Relaxed point defects in MgBe2S3 (Cmc21)

Each is one defect in a periodic cell, named by the atoms that it adds and removes. Nearby atoms may have rearranged, and its site needn't be the most stable one. Unless it was free, the lattice is the bulk crystal's, which may come from another functional.

P in place of one S atom (Be24Mg12PS35, charge +1), loosely relaxed in r2SCAN+rVV10:
72
Lattice="10.9067 0 0 0 0 -11.6767 5.4533 9.4398 -5.8383" pbc="T T T"
S 7.495 7.177 -15.397
S 14.332 7.258 -15.399
S 10.921 7.574 -15.123
Mg 5.481 8.312 -14.658
Be 7.328 5.246 -14.582
Mg 10.919 5.181 -14.649
Be 3.583 5.302 -14.597
Be 9.028 8.383 -14.618
Be 12.782 8.445 -14.614
S 2.043 2.218 -12.494
S 8.898 2.193 -12.466
S 7.48 5.294 -12.474
S 3.414 5.385 -12.496
S 8.856 8.382 -12.484
S 12.921 8.513 -12.48
S 5.445 1.866 -12.207
S 10.903 5.001 -12.218
S 5.472 8.139 -12.214
Be 3.567 0.966 -11.728
Be 7.325 1.041 -11.659
Mg 10.94 1.119 -11.69
Be 9.046 4.134 -11.664
Be 12.783 4.176 -11.706
Mg 5.424 4.263 -11.735
Be 7.31 7.212 -11.663
Be 14.501 7.303 -11.672
Mg 10.913 7.365 -11.69
S 3.368 0.856 -9.647
S 12.964 4.104 -9.616
S 7.488 7.183 -9.55
S 14.333 7.267 -9.568
S 7.459 0.966 -9.519
S 8.884 4.062 -9.544
S 5.444 4.455 -9.3
S 10.921 7.56 -9.271
S 10.928 1.286 -9.24
Mg 5.347 2.05 -8.993
Be 1.928 2.149 -8.859
Be 9.048 2.125 -8.755
Mg 10.926 5.159 -8.809
Be 3.574 5.321 -8.776
Mg 5.479 8.335 -8.801
Be 7.33 5.246 -8.747
Be 9.031 8.348 -8.718
Be 12.777 8.425 -8.736
P 2.395 2.378 -6.766
S 3.366 5.512 -6.669
S 4.555 2.147 -6.58
S 8.97 2.191 -6.617
S 7.472 5.298 -6.628
S 8.88 8.446 -6.634
S 12.934 8.56 -6.631
S 10.908 4.983 -6.364
S 5.484 8.177 -6.363
Mg 11.135 1.083 -5.926
Mg 5.348 4.416 -5.877
Mg 10.935 7.386 -5.888
Be 9.047 4.154 -5.789
Be 12.823 4.258 -5.811
Be 7.333 7.265 -5.828
Be 14.493 7.403 -5.833
Be 3.351 0.721 -5.673
Be 7.839 0.807 -5.702
S 7.473 0.953 -3.725
S 8.883 4.067 -3.699
S 12.963 4.093 -3.714
S 3.393 0.866 -3.644
S 10.918 1.29 -3.497
S 5.448 4.419 -3.46
Mg 5.412 2.042 -2.967
Be 1.858 2.14 -2.909
Be 9.059 2.137 -2.901

P in place of one S atom (Be24Mg12PS35, charge +3), loosely relaxed in r2SCAN+rVV10:
72
Lattice="10.9067 0 0 0 0 -11.6767 5.4533 9.4398 -5.8383" pbc="T T T"
S 7.502 7.21 -15.39
S 14.362 7.26 -15.38
S 10.92 7.583 -15.126
Mg 10.841 5.203 -14.624
Be 3.619 5.299 -14.588
Be 7.328 5.275 -14.573
Mg 5.516 8.308 -14.579
Be 9.043 8.416 -14.631
Be 12.778 8.429 -14.592
S 2.026 2.188 -12.522
S 8.939 2.156 -12.478
S 7.491 5.344 -12.476
S 3.419 5.385 -12.514
S 8.797 8.496 -12.489
S 12.886 8.488 -12.469
S 5.484 1.869 -12.152
S 10.862 4.992 -12.231
S 5.437 8.16 -12.165
Be 12.754 4.172 -11.819
Mg 5.447 4.291 -11.766
Be 3.584 0.981 -11.744
Be 7.368 0.999 -11.682
Be 9.017 4.118 -11.681
Mg 10.861 7.344 -11.715
Be 14.475 7.293 -11.661
Be 7.291 7.256 -11.633
Mg 10.965 1.164 -11.549
S 3.405 0.886 -9.657
S 12.92 4.14 -9.75
S 7.568 0.903 -9.565
S 8.855 4.058 -9.562
S 7.492 7.221 -9.544
S 14.343 7.248 -9.547
S 5.458 4.445 -9.328
S 10.914 7.56 -9.284
Mg 5.47 2.024 -9.182
S 11.019 1.336 -9.008
Be 3.574 5.265 -8.987
Be 2.054 2.26 -8.939
Mg 10.892 5.162 -8.869
Mg 5.477 8.403 -8.868
Be 7.327 5.283 -8.766
Be 12.778 8.386 -8.753
Be 9.026 2.156 -8.733
Be 9.044 8.363 -8.713
P 2.845 2.836 -6.944
S 3.257 4.958 -6.834
S 4.833 2.056 -6.617
S 8.716 2.24 -6.636
S 7.484 5.381 -6.647
S 8.888 8.469 -6.634
S 12.921 8.457 -6.633
S 10.864 4.883 -6.396
S 5.471 8.207 -6.378
Mg 10.868 1.153 -6.118
Mg 10.889 7.331 -5.88
Be 8.963 4.161 -5.778
Mg 5.484 4.368 -5.849
Be 7.345 7.314 -5.81
Be 7.738 0.783 -5.681
Be 3.783 0.66 -5.564
Be 12.62 4.273 -5.575
Be 14.552 7.782 -5.649
S 7.491 0.918 -3.691
S 10.938 1.34 -3.651
S 8.843 4.066 -3.703
S 3.46 0.913 -3.63
S 12.93 4.121 -3.617
S 5.452 4.423 -3.456
Be 1.835 2.127 -2.931
Mg 5.485 2.059 -2.896
Be 9.093 2.129 -2.925

P in place of one S atom (Be24Mg12PS35, charge +2, atomic moments summing to 0.6 μB), loosely relaxed in r2SCAN+rVV10:
72
Lattice="10.9067 0 0 0 0 -11.6767 5.4533 9.4398 -5.8383" pbc="T T T"
S 7.498 7.172 -15.393
S 14.327 7.24 -15.403
S 10.917 7.573 -15.13
Mg 10.916 5.178 -14.651
Mg 5.481 8.285 -14.655
Be 7.337 5.242 -14.578
Be 3.601 5.288 -14.616
Be 9.025 8.368 -14.606
Be 12.78 8.43 -14.611
S 2.032 2.214 -12.489
S 8.895 2.188 -12.464
S 7.482 5.292 -12.473
S 3.405 5.374 -12.516
S 8.854 8.375 -12.477
S 12.917 8.509 -12.484
S 5.441 1.87 -12.163
S 10.9 4.996 -12.219
S 5.47 8.12 -12.215
Be 3.559 0.977 -11.721
Be 7.332 1.033 -11.652
Mg 10.927 1.116 -11.683
Be 9.039 4.129 -11.668
Be 12.776 4.178 -11.733
Mg 5.424 4.279 -11.737
Be 7.308 7.202 -11.653
Be 14.493 7.298 -11.682
Mg 10.917 7.36 -11.685
S 3.367 0.871 -9.604
S 12.957 4.137 -9.621
S 14.332 7.271 -9.579
S 7.487 0.946 -9.518
S 8.875 4.057 -9.548
S 7.488 7.187 -9.542
S 5.443 4.464 -9.299
S 10.916 7.572 -9.268
S 10.945 1.286 -9.188
Mg 5.386 2.064 -9.055
Be 1.9 2.201 -8.976
Mg 10.899 5.182 -8.843
Be 3.588 5.34 -8.797
Mg 5.476 8.326 -8.79
Be 9.042 2.135 -8.747
Be 7.331 5.253 -8.748
Be 9.03 8.346 -8.705
Be 12.777 8.425 -8.739
P 2.468 2.363 -6.75
S 3.377 5.509 -6.686
S 4.567 2.139 -6.567
S 8.949 2.19 -6.615
S 7.494 5.308 -6.632
S 8.871 8.458 -6.618
S 12.932 8.554 -6.633
S 10.897 4.98 -6.394
S 5.479 8.173 -6.345
Mg 11.076 1.054 -5.921
Mg 5.376 4.444 -5.874
Mg 10.928 7.402 -5.897
Be 9.038 4.146 -5.78
Be 12.786 4.401 -5.814
Be 7.336 7.266 -5.818
Be 14.488 7.42 -5.825
Be 7.822 0.802 -5.699
Be 3.404 0.687 -5.637
S 12.97 4.056 -3.76
S 7.471 0.95 -3.72
S 8.889 4.062 -3.697
S 3.404 0.865 -3.624
S 10.915 1.279 -3.5
S 5.456 4.406 -3.46
Mg 5.428 2.035 -2.928
Be 1.848 2.108 -2.906
Be 9.058 2.132 -2.9

P in place of one S atom (Be48Mg24PS71, charge -1), relaxed in r2SCAN+rVV10:
144
Lattice="0 -12.5864 5.8383 10.9067 6.2932 5.8383 -10.9067 6.2932 5.8383" pbc="T T T"
S -0.019 1.291 2.332
S 0.005 -5.015 2.376
Mg 0.005 -1.073 2.889
Be -1.864 2.126 2.922
Be 1.876 2.135 2.947
S -2.028 -4.084 5.043
S 2.028 -4.087 5.036
S 3.434 -0.961 5.034
S -3.411 -0.933 5.036
S -2.034 2.21 5.039
P 2.079 2.234 5.022
S -7.497 5.352 5.023
S -3.427 5.363 5.04
S 3.403 5.411 5.036
S 7.459 5.342 5.052
S -0.006 -7.582 5.283
S -0.006 -1.283 5.322
S 5.503 1.832 5.349
S -5.452 1.865 5.307
S -0.02 5.047 5.339
Mg -0.002 -11.477 5.757
Be -1.871 -8.432 5.846
Be 1.871 -8.418 5.832
Be -3.576 -5.278 5.841
Be 3.578 -5.276 5.838
Mg 0.001 -5.195 5.794
Be -1.863 -2.134 5.845
Be 1.876 -2.127 5.833
Mg -5.448 -2.038 5.763
Mg 5.457 -2.033 5.788
Be -7.321 1.019 5.846
Be -3.567 1.018 5.839
Be 3.555 1.02 5.84
Mg 0.061 1.148 5.787
Be 1.876 4.134 5.839
Be -9.044 4.161 5.842
Be -1.871 4.16 5.84
Mg 5.39 4.228 5.769
Be 9.026 4.16 5.848
Mg -5.459 4.261 5.782
Be 7.353 1.008 5.852
S 2.035 -8.498 7.918
S -7.497 7.208 7.916
S -2.03 -8.501 7.961
S -3.415 -5.36 7.955
S 3.416 -5.355 7.951
S -2.036 -2.217 7.963
S 2.039 -2.213 7.956
S -7.486 0.94 7.959
S -3.416 0.929 7.959
S 3.426 0.923 7.979
S 7.51 0.927 7.969
S -8.883 4.079 7.955
S -2.043 4.078 7.962
S 2.043 4.094 7.979
S 8.882 4.083 7.964
S -3.447 7.238 7.968
S 3.414 7.235 7.957
S 7.481 7.225 7.958
S -5.454 -8.154 8.218
S 5.438 -8.175 8.237
S -0.002 -5.027 8.23
S -5.453 -1.861 8.205
S 5.459 -1.866 8.23
S -5.453 4.424 8.219
S 5.45 4.428 8.219
S -0.009 7.583 8.227
S -0.006 1.283 8.26
Mg 0.022 -7.433 8.747
Mg -5.454 -4.253 8.689
Mg 5.447 -4.258 8.709
Mg 0.004 -1.106 8.688
Mg -5.447 2.037 8.705
Mg 5.455 2.03 8.675
Mg 0.003 5.18 8.68
Mg 5.451 8.33 8.704
Be -3.577 -7.307 8.765
Be 3.559 -7.307 8.766
Be -1.869 -4.165 8.767
Be 1.867 -4.157 8.758
Be -7.321 -1.009 8.756
Be -3.582 -1.016 8.763
Be 3.583 -1.007 8.768
Be 7.331 -1.016 8.768
Be -9.038 2.137 8.762
Be -1.871 2.131 8.768
Be 1.882 2.138 8.752
Be 9.045 2.135 8.768
Be -7.331 5.283 8.76
Be -3.583 5.283 8.762
Be 3.577 5.282 8.766
Be 7.324 5.276 8.756
Mg -5.513 8.311 8.764
Be -1.887 8.424 8.768
Be 1.868 8.429 8.761
S -8.87 -4.078 10.858
S -2.046 -4.075 10.881
S 2.031 -4.064 10.875
S 8.86 -4.086 10.868
S -7.484 -0.929 10.864
S -3.434 -0.939 10.881
S 3.411 -0.932 10.884
S 7.493 -0.934 10.881
S -2.047 2.208 10.886
S 2.045 2.22 10.88
S -3.406 5.353 10.88
S 3.422 5.37 10.884
S -2.019 8.506 10.882
S 2.04 8.508 10.875
S -5.458 -4.432 11.123
S 5.457 -4.414 11.148
S -0.01 -1.284 11.139
S -5.452 1.864 11.143
S 5.46 1.861 11.132
S 0.001 5.004 11.135
S -0.008 11.3 11.122
Mg -0.005 -5.166 11.625
Mg -5.468 -2.049 11.641
Mg 5.453 -2.026 11.618
Mg 0.004 1.114 11.59
Mg 0.011 7.398 11.613
Be -7.327 -5.289 11.669
Be -3.592 -5.277 11.689
Be 3.58 -5.262 11.675
Be 7.319 -5.29 11.684
Be -1.885 -2.132 11.684
Be 1.864 -2.128 11.679
Be -3.59 1.005 11.688
Be 3.584 1.018 11.675
Be -1.872 4.154 11.68
Be 1.877 4.163 11.677
S -2.05 -2.214 13.799
S 2.03 -2.21 13.792
S -3.428 0.923 13.802
S 3.418 0.934 13.788
S -2.038 4.071 13.794
S 2.04 4.082 13.79
S -0.004 1.282 14.04
Mg -0.01 -1.11 14.526
Mg -0.003 5.179 14.526
Be -3.601 -1.026 14.615
Be 3.578 -1.015 14.594
Be -1.879 2.126 14.597
Be 1.871 2.133 14.592

P in place of one S atom (Be48Mg24PS71, atomic moments summing to 0.5 μB), relaxed in r2SCAN+rVV10:
144
Lattice="0 -12.5864 5.8383 10.9067 6.2932 5.8383 -10.9067 6.2932 5.8383" pbc="T T T"
S 0 -5.008 2.377
S -0.014 1.279 2.381
Mg 0.001 -1.113 2.85
Be -1.879 2.141 2.916
Be 1.881 2.135 2.872
S -2.031 -4.076 5.033
S 2.026 -4.085 5.034
S 3.431 -0.962 5.031
S -3.412 -0.925 5.028
S -2.039 2.229 5.033
P 2.168 2.291 4.977
S 3.392 5.349 5.028
S -7.501 5.356 5.016
S -3.441 5.366 5.033
S 7.477 5.356 5.036
S -0.009 -7.582 5.274
S 0.007 -1.278 5.295
S -5.453 1.867 5.294
S 5.449 1.856 5.298
S -0.036 5.048 5.31
Mg 0.001 -11.473 5.778
Be -1.875 -8.428 5.835
Be 1.867 -8.417 5.815
Be -3.58 -5.275 5.839
Be 3.575 -5.282 5.833
Mg -0.003 -5.196 5.781
Be -1.873 -2.128 5.838
Be 1.879 -2.139 5.837
Mg -5.449 -2.033 5.772
Mg 5.462 -2.048 5.785
Be -7.325 1.016 5.839
Be -3.582 1.018 5.838
Be 7.327 1.01 5.843
Mg -0.031 1.108 5.781
Be -9.044 4.164 5.835
Be -1.892 4.18 5.839
Be 9.023 4.159 5.839
Mg -5.47 4.262 5.777
Mg 5.439 4.253 5.778
Be 3.578 0.963 5.873
Be 1.802 4.19 5.887
S 2.026 -8.5 7.918
S 3.413 -5.36 7.95
S -8.874 4.077 7.948
S -7.489 7.21 7.918
S -2.039 -8.501 7.95
S -3.417 -5.356 7.951
S -2.033 -2.212 7.952
S 2.039 -2.214 7.952
S -7.492 0.936 7.95
S -3.413 0.934 7.951
S 3.422 0.921 7.979
S 7.49 0.932 7.956
S -2.046 4.083 7.95
S 2.02 4.098 7.987
S 8.866 4.079 7.954
S -3.424 7.229 7.951
S 3.41 7.228 7.954
S 7.487 7.229 7.953
S -5.453 -8.158 8.211
S 5.445 -8.158 8.225
S 0 -5.012 8.217
S -5.448 -1.86 8.209
S 5.454 -1.869 8.225
S 0.008 1.293 8.209
S -5.453 4.425 8.215
S 5.444 4.433 8.219
S -0.005 7.588 8.229
Mg 0.001 -7.407 8.706
Be 3.564 -7.311 8.743
Mg -5.456 -4.254 8.683
Mg 5.45 -4.263 8.695
Mg 0.005 -1.111 8.691
Be -7.322 -1.012 8.748
Mg -5.454 2.035 8.696
Mg 5.453 2.037 8.695
Mg -0.016 5.196 8.706
Mg -5.472 8.321 8.692
Mg 5.448 8.331 8.692
Be -3.585 -7.302 8.756
Be -1.871 -4.16 8.758
Be 1.869 -4.16 8.755
Be -3.578 -1.012 8.756
Be 3.583 -1.021 8.771
Be 7.325 -1.015 8.762
Be -9.036 2.134 8.757
Be -1.873 2.139 8.754
Be 1.883 2.141 8.763
Be 9.036 2.133 8.757
Be -7.327 5.275 8.751
Be -3.587 5.282 8.757
Be 3.574 5.287 8.768
Be 7.321 5.281 8.753
Be -1.882 8.431 8.758
Be 1.87 8.432 8.762
S -8.871 -4.078 10.865
S -2.052 -4.071 10.87
S 2.032 -4.08 10.87
S 8.865 -4.084 10.873
S -7.49 -0.931 10.857
S -3.421 -0.931 10.87
S 3.416 -0.941 10.88
S 7.489 -0.929 10.875
S -2.032 2.208 10.869
S 2.037 2.215 10.877
S -3.416 5.36 10.872
S 3.421 5.363 10.879
S -2.043 8.506 10.872
S 2.038 8.51 10.874
S -5.461 -4.424 11.117
S 5.445 -4.443 11.133
S -0.005 -1.28 11.131
S -5.455 1.855 11.134
S 5.453 1.866 11.136
S -0.006 5.014 11.145
S -0.013 11.307 11.136
Mg -0.017 -5.154 11.626
Mg -5.46 -2.036 11.617
Mg 5.454 -2.043 11.612
Mg 0.004 1.112 11.624
Mg -0.002 7.41 11.616
Be -7.324 -5.287 11.655
Be -3.595 -5.274 11.674
Be 3.57 -5.283 11.679
Be 7.32 -5.284 11.677
Be -1.879 -2.129 11.676
Be 1.867 -2.133 11.677
Be -3.582 1.012 11.675
Be 3.582 1.01 11.674
Be -1.875 4.156 11.677
Be 1.871 4.164 11.675
S -2.044 -2.211 13.79
S 2.027 -2.212 13.788
S -3.42 0.932 13.79
S 3.412 0.931 13.786
S -2.046 4.073 13.79
S 2.038 4.081 13.787
S 0 1.283 14.057
Mg -0.007 -1.109 14.536
Mg -0.006 5.182 14.519
Be -3.588 -1.014 14.598
Be 3.578 -1.018 14.584
Be -1.874 2.129 14.597
Be 1.872 2.135 14.592
